Relaxed structures: amorphous Zn70Sn21Hf9 oxide

A learned potential made each cell by melting and quenching, and DFT then relaxed it at 0 K.

A cell of the glass, with its volume free (Hf4O56Sn9Zn30), relaxed in r2SCAN+rVV10:
99
Lattice="10.7288 0 0 0 10.7288 0 0 0 10.7288" pbc="T T T"
O 3.224 1.914 0.051
O 10.132 2.481 0.244
O 6.878 1.688 0.319
Sn 2.969 3.909 0.252
O 3.799 9.513 0.472
Zn 0.841 6.59 0.569
Zn 8.712 1.203 0.747
O 10.219 5.262 0.804
O 9.327 8.767 0.837
O 2.409 5.594 1.095
O 7.563 6.369 1.244
O 1.591 8.347 1.168
O 4.866 7.219 1.305
O 4.686 4.129 1.472
Zn 5.966 2.675 1.674
Hf 0.274 9.859 1.748
O 4.986 0.935 1.8
Sn 5.917 5.633 2.017
Zn 0.067 2.66 2.149
O 1.936 3.09 2.067
Zn 8.822 5.036 2.116
Sn 3.448 8.435 2.117
Zn 3.134 1.568 2.23
O 9.805 0.729 2.32
Zn 8.448 7.789 2.419
O 7.084 3.943 2.622
O 2.071 10.537 2.705
Zn 2.224 4.913 2.914
Zn 6.062 10.702 3.056
O 10.335 8.795 3.315
O 7.326 9.163 3.329
O 9.756 3.651 3.404
O 2.803 7.135 3.423
O 4.493 9.446 3.589
O 8.796 6.349 3.759
Zn 8.937 10.313 3.813
Zn 8.057 2.774 3.926
O 5.893 6.298 3.935
O 0.867 5.65 4.114
Zn 0.91 7.613 4.11
O 7.38 1.008 4.21
O 3.954 1.584 4.153
O 3.333 4.53 4.614
Zn 4.053 6.298 4.625
Zn 5.959 8.351 4.553
Sn 2.989 10.629 4.56
Hf 9.83 5.163 4.92
O 1.937 8.939 5.215
Zn 4.347 3.032 5.304
O 1.342 0.878 5.446
Zn 6.669 5.294 5.417
O 8.207 4.036 5.485
Zn 1.931 5.177 5.793
O 9.425 9.974 5.778
Zn 7.35 0.246 5.996
O 4.714 7.497 5.975
O 10.261 7.006 6.079
O 0.431 3.991 6.272
O 6.876 9.108 6.294
Zn 0.57 9.964 6.262
O 4.011 10.216 6.286
Sn 8.675 8.155 6.427
O 5.73 3.837 6.499
Sn 1.301 2.331 6.796
O 7.465 6.508 6.801
Sn 3.137 8.419 6.844
O 3.245 2.576 7.049
Zn 7.632 3.261 7.1
O 2.266 6.533 7.064
O 8.023 1.379 7.34
Zn 4.133 0.843 7.589
Zn 5.943 7.697 7.557
O 1.489 9.168 7.832
Zn 0.44 7.079 7.949
Zn 9.542 0.24 8.042
O 0.38 1.336 8.184
Zn 4.736 3.527 8.165
O 9.278 8.827 8.243
O 4.172 7.92 8.635
Zn 7.992 5.829 8.686
O 9.924 5.807 8.72
O 5.411 1.74 8.789
Zn 3.065 6.199 8.896
O 8.188 3.807 8.976
O 3.465 10.622 9.096
Zn 7.389 1.81 9.194
O 7.007 7.411 9.304
O 4.064 4.717 9.443
O 1.37 3.662 9.55
O 1.575 7.255 9.592
O 8.702 0.219 9.777
Sn 10.135 4.174 9.851
Hf 2.19 9.25 9.855
Zn 1.181 1.656 10.028
Sn 8.162 9.016 9.968
Zn 5.318 8.012 10.339
O 6.292 9.736 10.305
Hf 4.913 0.536 10.496
O 0.887 10.549 10.611

A cell of the glass, with its volume free (Hf4O56Sn9Zn30), relaxed in r2SCAN+rVV10:
99
Lattice="10.6465 0 0 0 10.6465 0 0 0 10.6465" pbc="T T T"
Zn 9.755 4.738 0.016
O 4.345 0.919 0.33
O 10.018 6.674 0.408
O 6.397 7.251 0.419
O 3.667 8.478 0.352
Sn 10.4 10.449 0.37
O 8.616 9.245 0.572
O 4.413 5.476 0.739
Hf 6.367 4.973 0.796
O 6.294 2.984 1.135
Zn 8.007 1.947 1.227
O 2.196 3.474 1.159
O 0.801 8.938 1.206
O 1.264 0.928 1.325
O 9.403 3.39 1.361
O 1.735 6.419 1.49
Zn 3.124 1.705 1.564
Zn 4.875 7.993 1.769
O 9.368 0.614 1.902
Zn 0.497 2.723 1.969
Hf 3.02 5.089 2.185
Zn 10.576 7.163 2.25
O 7.313 5.345 2.501
Hf 7.945 9.759 2.545
Zn 1.756 9.951 2.602
O 6.82 0.828 2.674
O 6.21 8.849 2.82
Zn 5.741 2.52 3.034
O 3.957 1.512 3.243
Zn 8.843 4.032 3.204
O 4.711 4.226 3.173
O 9.231 8.343 3.243
O 4.085 6.816 3.268
Zn 5.145 10.508 3.334
O 9.928 5.655 3.534
Zn 5.782 5.859 3.644
O 3.403 9.57 3.572
Zn 10.069 1.019 3.797
O 10.5 2.86 3.841
O 2.118 4.903 4.037
O 1.251 7.783 3.97
O 0.983 0.013 4.246
Zn 8.405 6.852 4.237
O 7.341 2.898 4.425
O 8.629 10.538 4.512
Sn 3.179 7.953 4.714
Zn 2.862 0.751 4.796
Zn 3.756 3.979 4.841
Zn 10.47 9.068 4.812
Sn 0.668 6.031 4.96
O 6.851 6.226 5.191
O 5.48 0.521 5.284
Zn 1.018 2.891 5.393
Sn 7.395 1.099 5.522
O 2.882 2.518 5.713
O 9.734 7.209 5.727
Zn 6.97 4.262 5.757
O 4.713 8.303 5.982
O 2.172 6.875 6.236
O 5.037 4.451 6.282
O 0.483 4.575 6.396
Zn 5.389 6.545 6.539
O 2.881 10.413 6.619
O 10.618 9.474 6.798
O 0.313 1.855 6.916
Sn 4.953 10.188 6.987
O 7.234 10.2 7.039
O 8.116 2.054 7.094
O 8.27 4.667 7.209
Zn 8.789 9.066 7.203
Zn 4.065 2.897 7.258
Zn 9.08 6.375 7.359
Zn 9.645 3.213 7.48
Zn 1.165 8.036 7.512
Hf 1.154 0.302 7.73
O 5.108 1.454 7.987
Sn 1.329 5.135 8.164
O 0.074 6.643 8.346
O 5.449 6.32 8.432
O 8.117 7.759 8.438
Zn 8.227 0.7 8.478
O 2.855 3.856 8.503
Zn 6.867 4.931 8.452
O 4.856 9.508 8.808
O 10.066 0.28 9.139
O 1.613 9.094 9.134
O 2.164 1.083 9.244
O 0.149 3.839 9.246
O 2.533 6.354 9.261
Zn 4.104 5.177 9.375
O 5.627 3.854 9.483
Zn 5.212 7.85 9.577
Sn 5.651 1.908 9.92
Zn 1.789 2.798 9.903
Zn 3.378 10.255 9.862
O 7.464 1.2 10.116
O 7.911 5.323 10.131
Sn 8.298 7.431 10.375
Sn 1.85 7.677 10.584

A cell of the glass, with its volume free (Hf4O57Sn9Zn31), relaxed in r2SCAN+rVV10:
101
Lattice="10.7675 0 0 0 10.7675 0 0 0 10.7675" pbc="T T T"
O 10.014 0.034 0.09
O 7.53 2.373 0.092
O 4.014 4.045 0.144
O 8.53 7.102 0.244
Zn 2.334 2.978 0.522
O 2.934 7.045 0.53
O 5.657 0.309 0.646
Sn 4.608 5.933 0.575
O 6.509 5.143 0.735
O 10.71 8.322 0.735
Sn 3.72 10.597 1.062
O 7.868 9.554 1.329
Zn 7.501 0.695 1.489
O 9.315 4.48 1.509
Hf 10.008 6.373 1.492
Zn 10.231 2.743 1.651
Sn 0.248 10.126 1.703
Sn 7.383 3.654 1.782
O 2.125 9.513 1.792
O 4.646 8.883 1.867
O 0.544 1.25 2.422
O 5.587 2.804 2.423
O 2.301 3.668 2.361
O 8.529 2.06 2.517
Sn 2.949 7.739 2.484
O 4.265 6.053 2.596
Zn 6.495 9.093 2.57
O 3.56 0.844 2.828
O 1.088 6.745 2.813
Zn 4.241 4.132 2.939
O 9.179 6.863 3.253
O 7.139 4.75 3.405
O 10.265 9.573 3.446
O 6.733 0.198 3.516
Sn 1.989 2.055 3.618
Zn 1.479 5.051 3.73
Sn 5.174 1.482 3.921
Zn 7.383 6.546 3.88
Zn 10.587 7.779 4.178
O 6.392 8.155 4.226
Zn 8.124 1.606 4.324
O 0.492 3.4 4.294
O 3.221 8.312 4.416
O 3.687 2.865 4.483
Zn 10.606 0.147 4.666
O 1.722 0.505 4.952
Zn 4.704 7.262 5.011
O 6.543 2.301 5.22
Zn 6.803 4.192 5.223
Zn 6.533 9.83 5.212
O 2.412 5.601 5.366
Zn 3.228 9.975 5.423
O 5.841 5.819 5.479
O 4.914 0.222 5.596
O 9.552 1.42 5.611
O 8.617 4.232 5.991
Zn 3.032 3.936 6.076
O 0.053 7.98 6.069
Hf 10.407 3.298 6.18
O 7.927 9.66 6.539
O 1.558 2.801 6.7
Zn 1.365 6.524 6.68
Zn 1.54 0.969 6.926
Zn 5.674 1.809 6.95
O 4.658 3.579 6.992
Zn 9.126 8.195 7.007
O 4.998 8.022 7.142
Zn 8.843 0.508 7.317
O 0.048 5.142 7.287
Zn 8.846 5.524 7.348
Zn 5.694 6.118 7.306
O 2.628 10.169 7.408
Zn 6.6 8.83 7.817
Zn 0.766 9.118 7.803
O 10.756 0.17 7.886
O 7.609 6.931 7.915
O 7.352 1.52 8.064
O 10.07 2.73 8.237
O 1.902 7.553 8.333
Zn 3.602 8.46 8.369
O 4.717 1.707 8.835
O 9.902 8.454 8.754
Sn 4.23 3.677 8.924
O 2.31 4.227 8.9
O 5.717 5.066 8.895
Zn 3.294 0.414 8.982
Zn 8.265 2.909 9.109
Hf 0.364 4.345 9.216
O 8.749 4.782 9.226
O 7.24 9.67 9.407
Zn 0.063 1.249 9.544
Zn 6.382 1.038 9.752
Sn 7.302 6.025 9.854
O 3.935 9.589 9.933
Zn 1.356 7.356 10.192
O 5.697 7.268 10.267
Hf 8.949 9.038 10.4
O 0.377 5.746 10.616
O 2.554 1.089 10.72
O 0.425 2.845 10.655
Zn 5.784 9.136 10.688

A cell of the glass, with its volume free (Hf4O56Sn9Zn30), relaxed in r2SCAN+rVV10:
99
Lattice="10.681 0 0 0 10.681 0 0 0 10.681" pbc="T T T"
Sn 6.514 0.821 0.149
O 2.35 3.376 0.374
O 9.777 4.165 0.546
O 3.462 8.558 0.459
O 4.126 5.939 0.646
O 1.46 5.819 0.866
O 7.485 2.365 1.086
O 6.984 5.052 1.052
Zn 9.697 10.042 1.057
O 6.372 7.898 1.236
O 9.02 6.814 1.29
O 7.859 10.295 1.353
Sn 2.457 9.964 1.514
O 5.255 0.479 1.694
O 4.846 3.635 1.745
Hf 3.018 4.64 1.923
Zn 4.57 7.6 1.968
O 0.534 10.04 2.116
Zn 10.66 6.097 2.211
Zn 4.112 1.912 2.445
Sn 7.247 6.59 2.446
Sn 6.784 3.237 2.7
Zn 6.883 0.052 2.953
O 2.796 0.593 3.005
O 3.278 8.775 3.019
O 2.985 6.051 3.288
O 2.521 3.326 3.355
O 10.3 4.757 3.556
O 5.608 6.971 3.617
O 0.501 7.464 3.595
O 7.276 4.855 3.769
O 7.777 1.681 3.898
Zn 0.939 0.274 3.974
O 5.351 2.509 3.965
Zn 9.69 8.559 3.977
O 8.157 7.443 4.139
Zn 0.894 3.677 4.406
Hf 2.297 7.478 4.4
O 5.865 9.97 4.378
Hf 3.799 10.203 4.559
Zn 8.966 5.429 4.696
O 9.893 10.194 4.838
Zn 3.633 3.046 4.946
Zn 9.261 1.369 5.082
O 0.612 1.851 5.103
Sn 6.255 8.105 5.184
O 1.896 9.52 5.152
O 3.523 1.197 5.526
Zn 6.452 1.86 5.463
Zn 5.874 4.918 5.523
O 4.196 8.362 5.54
O 4.04 4.566 5.945
O 1.956 6.912 6.336
O 6.869 3.523 6.431
Zn 0.284 9.434 6.351
O 0.976 4.133 6.482
O 6.451 6.533 6.474
O 9.239 5.516 6.593
O 7.419 8.978 6.645
O 9.358 1.988 6.938
O 5.894 1.16 7.17
Sn 0.741 2.198 7.192
Zn 3.27 8.11 7.235
Zn 8.585 3.764 7.267
Sn 0.471 5.952 7.274
Zn 8.271 7.271 7.265
O 10.222 7.869 7.258
Zn 3.971 0.988 7.393
Zn 3.397 4.297 7.702
O 0.511 0.149 7.771
Zn 6.781 10.314 7.794
O 2.676 2.357 8.038
O 3.504 9.917 8.066
Zn 6.174 2.93 8.263
Zn 5.831 6.268 8.344
Zn 9.474 0.376 8.637
O 5.062 4.548 8.792
O 2.024 5.339 8.782
O 4.234 7.336 8.76
Zn 1.805 10.081 9.025
O 0.085 2.722 9.087
O 7.883 4.046 9.113
O 10.261 5.898 9.239
O 7.565 6.982 9.209
Zn 10.307 7.929 9.291
O 1.521 8.155 9.322
O 7.96 1.194 9.379
Zn 4.509 9.167 9.583
O 6.253 9.84 9.622
O 5.195 2.03 9.845
O 9.36 9.421 9.914
Zn 3.264 2.012 9.998
Sn 2.776 6.821 10.122
Hf 0.792 4.248 10.163
Zn 8.832 2.697 10.259
Sn 8.468 5.542 10.366
Zn 7.524 8.6 10.549
O 2.308 0.418 10.583
Zn 5.381 4.406 10.675

A cell of the glass, with its volume free (Hf4O56Sn9Zn30), relaxed in r2SCAN+rVV10:
99
Lattice="10.7617 0 0 0 10.7617 0 0 0 10.7617" pbc="T T T"
O 1.665 4.153 0.137
O 4.794 6.978 0.124
Sn 6.762 6.437 0.279
O 8.84 0.367 0.607
Sn 5.765 3.328 0.621
Zn 9.071 8.227 0.673
O 1.314 0.938 0.812
O 9.965 3.267 0.756
O 2.114 6.89 0.797
O 3.741 9.727 0.904
Zn 5.543 10.545 0.93
O 7.243 8.049 1.387
O 10.663 8.949 1.407
O 4.153 4.273 1.479
Zn 3.743 7.906 1.558
O 6.758 5.022 1.688
Sn 8.748 2.007 1.754
Zn 0.694 4.379 1.858
O 6.736 2.086 1.957
O 10.281 5.929 2.282
Hf 0.916 7.354 2.506
Zn 1.151 1.426 2.595
Zn 8.531 5.29 2.744
O 5.57 9.984 2.786
Zn 3.401 10.251 2.8
Zn 4.943 5.317 2.859
Zn 9.732 9.849 2.963
O 9.898 1.037 3.07
O 4.844 7.231 3.106
O 3.891 1.307 3.274
Sn 6.607 8.299 3.329
O 2.475 8.635 3.255
Zn 5.873 0.999 3.418
O 0.951 3.214 3.412
O 8.662 3.423 3.426
O 2.042 5.949 3.427
O 8.074 9.535 3.824
O 7.816 6.592 4.062
O 10.618 8.286 4.078
O 1.485 0.439 4.238
Zn 10.158 2.462 4.452
Zn 7.065 3.532 4.513
O 5.615 4.767 4.536
Zn 3.138 7.242 4.553
Zn 1.565 4.577 4.753
Sn 3 1.435 5.032
O 6.164 1.854 5.038
Zn 9.564 6.94 5.02
Zn 1.054 9.477 5.028
O 6.136 8.308 5.368
Zn 6.484 6.346 5.549
O 10.733 5.5 5.717
O 2.819 3.21 5.766
Zn 8.12 9.34 5.756
Zn 4.31 4.377 5.902
O 8.762 0.397 6.014
O 3.026 5.894 5.991
O 2.024 8.253 6.249
O 3.518 10.675 6.164
O 10.49 2.641 6.337
Zn 5.023 9.466 6.325
O 7.685 3.586 6.506
O 8.641 7.714 6.645
Sn 7.211 1.546 6.697
Zn 9.596 4.315 6.761
O 0.656 10.423 6.821
Zn 1.252 6.519 6.901
O 5.566 5.515 7.09
O 6.145 10.701 7.333
Sn 10.148 1.027 7.453
Zn 3.996 6.617 7.571
Hf 2.325 9.694 7.695
O 5.775 2.527 7.932
O 4.162 8.549 7.919
Hf 6.687 4.362 8.323
O 8.35 1.352 8.419
O 8.715 5.054 8.352
O 0.115 6.856 8.46
Hf 8.946 7.216 8.552
O 3.254 0.474 8.784
Sn 5.158 0.854 8.875
O 2.73 6.157 8.928
O 6.797 6.874 9.062
O 0.266 1.171 9.21
Zn 5.364 8.307 9.389
O 9.061 8.981 9.547
O 1.47 9.322 9.5
Zn 8.022 10.638 9.67
O 5.035 4.472 9.759
Zn 1.408 7.415 9.783
O 6.123 10.057 9.905
O 7.371 3.654 10.176
Zn 9.177 4.483 10.267
Zn 0.879 2.504 10.404
Sn 3.314 5.296 10.623
Zn 10.684 10.44 10.643
Zn 2.582 10.692 10.553
O 5.014 1.57 10.75
O 8.808 6.379 10.673

A cell of the glass, with its volume free (Hf4O57Sn9Zn31), relaxed in r2SCAN+rVV10:
101
Lattice="10.6428 0 0 0 10.6428 0 0 0 10.6428" pbc="T T T"
O 6.938 1.908 0.101
O 4.182 2.458 0.098
Sn 1.811 6.712 0.269
Zn 2.734 3.765 0.523
O 8.041 7.035 0.528
Sn 9.564 5.708 0.583
Zn 10.617 9.294 0.65
O 6.409 9.716 0.686
O 3.545 5.758 0.841
O 3.713 10.188 0.991
O 1.877 1.862 1.132
Zn 7.806 0.448 1.24
Zn 10.593 1.596 1.318
Zn 6.789 5.568 1.31
Zn 5.819 2.609 1.531
O 0.697 5.5 1.466
O 8.472 4.577 1.756
O 1.395 8.148 1.767
O 9.839 10.445 2.078
O 5.563 6.965 2.181
Zn 5.385 10.139 2.309
Zn 2.636 9.436 2.409
O 5.868 4.268 2.544
Zn 3.292 1.834 2.604
O 3.052 3.786 2.603
Sn 4.247 5.478 2.792
O 5.154 1.344 2.867
O 0.098 2.722 2.931
O 7.925 1.549 2.959
Zn 1.223 4.343 3.053
Zn 8.919 3.328 3.151
Zn 0.874 7.118 3.372
O 7.145 9.424 3.351
O 2.491 0.306 3.659
O 2.612 6.22 3.674
O 4.385 9.007 3.745
Hf 8.755 10.548 3.829
Sn 6.136 7.786 3.993
O 0.053 5.544 4.084
Zn 1.101 1.646 4.195
O 7.612 6.461 4.265
Zn 6.937 4.666 4.378
Zn 6.221 1.61 4.501
O 4.88 6.256 4.722
O 10.419 0.47 4.885
O 1.614 8.365 4.86
O 8.721 3.784 5.077
O 5.719 3.405 5.212
O 2.136 2.882 5.321
Sn 3.444 10.029 5.26
O 7.689 0.757 5.53
O 9.13 8.987 5.46
Hf 3.042 6.761 5.608
Zn 3.969 2.72 5.697
O 4.731 0.796 5.79
Hf 10.479 4.815 5.906
O 6.493 8.44 6.047
Sn 0.387 9.531 5.974
Zn 8.027 6.852 6.115
O 1.97 0.09 6.497
Zn 8.703 2.342 6.455
O 1.645 5.635 6.5
O 3.666 8.477 6.595
Zn 5.551 4.426 6.91
O 9.637 6.218 6.906
Sn 7.816 9.819 6.864
Zn 1.591 2.046 6.976
O 10.535 3.147 7.121
O 4.141 5.863 7.226
O 6.838 5.789 7.307
Zn 5.498 7.366 7.411
O 9.333 0.502 7.664
Zn 5.063 0.942 7.74
O 4.614 2.869 7.767
O 0.641 8.735 7.751
O 7.608 2.879 8.08
Zn 2.586 5.418 8.226
O 8.297 8.326 8.202
Zn 2.497 9.028 8.344
O 6.717 0.038 8.366
Zn 10.073 7.362 8.375
Zn 7.71 4.809 8.711
Zn 0.18 0.401 8.927
O 1.66 1.89 8.868
O 3.838 10.493 8.858
Zn 0.2 3.456 9.13
Sn 8.156 1.346 9.248
O 5.683 7.916 9.329
O 2.93 7.357 9.394
Zn 5.509 3.157 9.492
O 9.468 4.894 9.45
O 1.715 4.751 9.746
Zn 4.765 6.327 10.021
O 9.895 1.966 10.147
O 6.129 4.926 10.08
Hf 7.517 8.571 10.058
O 1.333 10.073 10.104
Zn 4.772 9.403 10.198
Sn 2.799 0.906 10.277
O 10.572 7.379 10.298
O 8.796 10.162 10.277
